Tetragonal ZnLa2C2 from first principles

This crystal was built from MgLa2N2 (I4/mmm; itself a constructed crystal) by replacing N by C, then replacing Mg by Zn.

VASP relaxed the cell in PBEsol, with PBE PAW potentials (C, Zn, La), a 520 eV cutoff, Gaussian smearing of 0.1 eV. That geometry also served for the hybrid HSE06 (VASP). A copy was also relaxed with the machine-learned potential MACE-MPA-0 and r2SCAN (VASP).

Computing times, on virtual CPUs of a shared Intel Xeon server
Method | k-points | One run
PBEsol (VASP) | 9×9×9 | 2.2 min on 1 CPU
r2SCAN (VASP) | 9×9×9 | 2.1 min on 6 CPUs
OFR2 (VASP) | 9×9×9 | 7.1 min on 12 CPUs
HSE06 (VASP) | 8×8×8 | 10 min on 16 CPUs
MACE-MPA-0 | n/a | under 1 s on 1 CPU
One run is the wall time to compute the 5-atom cell from scratch, at fixed geometry with those k-points, plus any analysis of its bands, orbitals and charges, which differs between methods. HSE06 (VASP) takes its exact exchange from every second k-point along each axis.

The formation energy's elemental references include diamond-cubic C. Optical values are for the mean permittivity over polarisations, from direct transitions, broadened by 0.1 eV or more, and lack excitons, local fields and phonons. They have a k-mesh of their own (16×16×16), which can leave them a few per cent off. Free electrons have Gaussian fillings of 0.2 eV here, and an assumed damping of 0.1 eV. In tests on known metals, the reflectance of orange or red light was typically 5 points off, but up to 30 in coloured ones such as copper and gold. In tests on known crystals, the index and extinction at 193 nm were typically 0.1 off, and at times 0.6. HSE06 tends to make a metal's bands too wide and its moments too large, so a GGA is often nearer to measurement. The density of states is a broadened average over interpolated bands, and can be 20% or more from the value at the Fermi level itself.

The crystal is tetragonal (I4/mmm). Its primitive cell in fractional coordinates:
a, b, c = 3.899, 3.899, 6.827 Å; α, β, γ = 106.59°, 73.41°, 90°
C 0.1537 0.8463 0.6926
C 0.8463 0.1537 0.3074
Zn 0 0 0
La 0.3504 0.6496 0.2992
La 0.6496 0.3504 0.7008

Property | Method and value
Formation energy (eV/atom) | PBEsol gives −0.005, MACE-MPA-0 gives −0.043, r2SCAN gives −0.181
Volume per atom (Å³) | PBEsol gives 18.99, MACE-MPA-0 gives 19.97, r2SCAN gives 19.83
Reflectance at 589 nm (%) | PBEsol gives 51.6, r2SCAN gives 44.8
Refractive index at 589 nm | PBEsol gives 2.94, r2SCAN gives 3.64
Extinction coefficient at 193 nm | PBEsol gives 1.39, r2SCAN gives 1.53
Bulk modulus (GPa) | MACE-MPA-0 gives 75
Density of states at E_F (states/eV per atom) | PBEsol gives 0.31, HSE06 gives 0.20, r2SCAN gives 0.28

It has no band gap in PBEsol, and the states at the Fermi level are mainly C p and La d. It has none in HSE06 either.

At 0 K, MACE-MPA-0 finds no imaginary vibration in a supercell of 40 atoms.